Relaxed point defects in TlRb2As2Cl9 (P-3m1)

Each is one defect in a periodic cell, named by the atoms that it adds and removes. Nearby atoms may have rearranged, and its site needn't be the most stable one. Unless it was free, the lattice is the bulk crystal's, which may come from another functional.

S in place of one Cl atom (As8Cl35Rb8STl4, charge -1), relaxed in r2SCAN+rVV10:
56
Lattice="-7.0897 0 8.7645 -7.0897 0 -8.7645 0 -12.2797 0" pbc="T T T"
As -7.246 -8.103 -6.903
S -8.892 -7.216 -5.91
Rb -7.117 -4.122 -5.91
Cl -8.862 -1.098 -5.942
Cl -7.044 -10.159 -5.753
Cl -5.369 -7.092 -5.76
Cl -5.216 -1.066 -5.702
Cl -8.961 -11.461 -2.955
Cl -10.47 -8.347 -2.998
Cl -8.777 -5.098 -2.975
Cl -7.071 -2.162 -2.977
Cl -3.432 -8.282 -2.938
Cl -5.345 -11.168 -2.843
Rb -7.019 -8.195 -2.835
Cl -5.373 -5.115 -2.819
Rb -3.581 -2.098 -2.829
Rb -10.715 -2.033 -2.842
As -3.463 -10.219 -1.658
As -7.127 -4.128 -1.662
As -10.627 -10.194 -1.62
Tl -7.148 -0.093 -0.329
Cl -1.515 -9.449 -0.243
Cl -12.085 -8.923 -0.136
Cl -1.874 -3.141 -0.077
Cl -8.964 -2.96 -0.102
Cl -8.602 -9.475 -0.049
Cl -7.306 -6.13 -0.008
Cl -3.591 -0.016 0.009
Cl -10.91 -12.234 0.12
Cl -5.036 -8.986 0.111
Cl -12.523 -3.068 0.082
Cl -5.42 -3.046 0.069
Tl -10.768 -5.991 0.182
Tl -3.355 -6.198 0.327
As -7.053 -8.194 1.664
As -10.684 -1.977 1.684
As -3.566 -2.033 1.658
Rb -10.704 -10.191 2.843
Cl -8.871 -7.321 2.844
Rb -7.139 -4.015 2.81
Cl -8.917 -0.986 2.829
Rb -3.417 -10.291 2.871
Cl -10.591 -4.01 2.95
Cl -6.955 -10.107 2.967
Cl -5.488 -7.043 2.987
Cl -3.57 -4.006 2.961
Cl -5.181 -1.005 2.978
Cl -9.022 -11.321 5.728
Cl -8.718 -5.128 5.715
Cl -7.106 -2.065 5.771
Rb -7.004 -8.164 5.874
Cl -5.312 -5.058 5.888
Cl -5.346 -11.126 5.951
As -7.11 -4.141 7.078
Tl -7.201 -0.158 8.545
Cl -7.121 -6.117 8.58

S in place of one Cl atom (As8Cl35Rb8STl4, charge +1), loosely relaxed in r2SCAN+rVV10:
56
Lattice="-7.0897 0 8.7645 -7.0897 0 -8.7645 0 -12.2797 0" pbc="T T T"
As -6.797 -8.149 -7.383
Cl -5.243 -7.043 -6.014
Cl -8.884 -1.108 -5.896
Rb -6.993 -4.004 -5.836
S -8.424 -8.116 -5.744
Cl -5.2 -1.029 -5.641
Cl -7.641 -9.933 -5.194
Cl -10.254 -8.572 -3.252
Cl -8.768 -5.074 -3.01
Cl -7.056 -2.095 -2.987
Cl -3.418 -8.293 -2.95
Cl -5.352 -5.035 -2.89
Rb -10.736 -2.176 -2.889
Cl -5.319 -11.098 -2.822
Rb -3.587 -2.08 -2.818
Cl -9.084 -11.651 -2.621
Rb -6.897 -8.036 -2.593
As -10.652 -10.208 -1.694
As -3.463 -10.241 -1.681
As -7.146 -4.01 -1.71
Cl -12.081 -8.205 -0.599
Cl -1.312 -9.571 -0.188
Cl -8.918 -2.797 -0.179
Tl -0.198 -0.264 -0.204
Tl -7.09 -12.257 -0.09
Cl -1.873 -3.191 -0.083
Cl -8.689 -9.371 -0.048
Tl -3.93 -5.897 0.007
Cl -5.414 -3.028 0.038
Cl -3.614 -0.046 -0.004
Cl -5.025 -9.001 0.067
Cl -7.174 -6.042 0.053
Cl -12.499 -3.129 0.068
Tl -10.443 -5.742 0.186
Cl -11.218 -12.005 0.266
Cl -0.549 -6.284 0.497
As -7.036 -8.181 1.644
As -3.54 -2.094 1.666
As -10.696 -1.859 1.684
Rb -3.745 -10.469 2.771
Cl -8.79 -7.229 2.846
Rb -7.109 -4.065 2.822
Cl -8.898 -0.899 2.772
Rb -10.539 -10.13 2.883
Cl -7.043 -10.148 2.895
Cl -3.487 -4.104 2.889
Cl -10.505 -3.875 2.935
Cl -5.388 -7.143 2.954
Cl -5.221 -1.169 3.014
Cl -9.036 -11.379 5.715
Rb -7.103 -8.247 5.716
Cl -8.744 -5.192 5.762
Cl -7.109 -2.292 5.85
Cl -5.337 -11.168 5.885
Cl -5.344 -5.156 5.872
As -7.091 -4.218 7.034

S in place of one Cl atom (As8Cl35Rb8STl4, atomic moments summing to 0.8 μB), loosely relaxed in r2SCAN+rVV10:
56
Lattice="-7.0897 0 8.7645 -7.0897 0 -8.7645 0 -12.2797 0" pbc="T T T"
As -7.262 -8.1 -6.9
S -8.886 -7.229 -5.886
Rb -7.112 -4.091 -5.924
Cl -8.905 -1.086 -5.918
Cl -7.017 -10.142 -5.834
Cl -5.402 -7.178 -5.812
Cl -5.207 -1.041 -5.744
Cl -8.936 -11.328 -2.964
Cl -8.769 -5.108 -2.985
Cl -7.088 -2.146 -2.965
Cl -10.527 -8.279 -2.937
Cl -3.458 -8.287 -2.931
Cl -5.381 -5.113 -2.877
Rb -10.672 -2.015 -2.854
Cl -5.293 -11.148 -2.834
Rb -7.039 -8.207 -2.802
Rb -3.582 -2.087 -2.829
As -7.114 -4.133 -1.683
As -10.643 -10.187 -1.615
As -3.474 -10.219 -1.647
Tl -7.192 -0.112 -0.245
Cl -1.556 -9.366 -0.139
Cl -12.179 -9.049 -0.079
Cl -1.853 -3.129 -0.062
Cl -8.949 -3.025 -0.082
Cl -10.784 -12.252 0.037
Cl -8.668 -9.417 -0.031
Cl -7.238 -6.134 -0.031
Cl -5.402 -3.058 0.032
Cl -3.581 -0.001 0.004
Cl -5.094 -9.034 0.062
Tl -10.72 -6.027 0.066
Cl -12.498 -3.043 0.062
Tl -3.405 -6.188 0.266
As -7.072 -8.185 1.668
As -10.667 -2.001 1.674
As -3.58 -2.033 1.653
Rb -10.618 -10.231 2.829
Rb -7.125 -4.044 2.806
Cl -8.907 -1.026 2.844
Rb -3.492 -10.285 2.876
Cl -8.859 -7.277 2.851
Cl -10.608 -3.998 2.934
Cl -3.576 -4.005 2.93
Cl -6.997 -10.105 2.956
Cl -5.469 -7.082 2.972
Cl -5.216 -1.027 2.957
Cl -8.987 -11.3 5.773
Cl -8.72 -5.121 5.765
Cl -7.108 -2.112 5.82
Cl -5.305 -11.133 5.918
Rb -7.02 -8.162 5.899
Cl -5.32 -5.043 5.882
As -7.094 -4.132 7.093
Tl -7.181 -0.122 8.612
Cl -7.075 -6.137 8.668
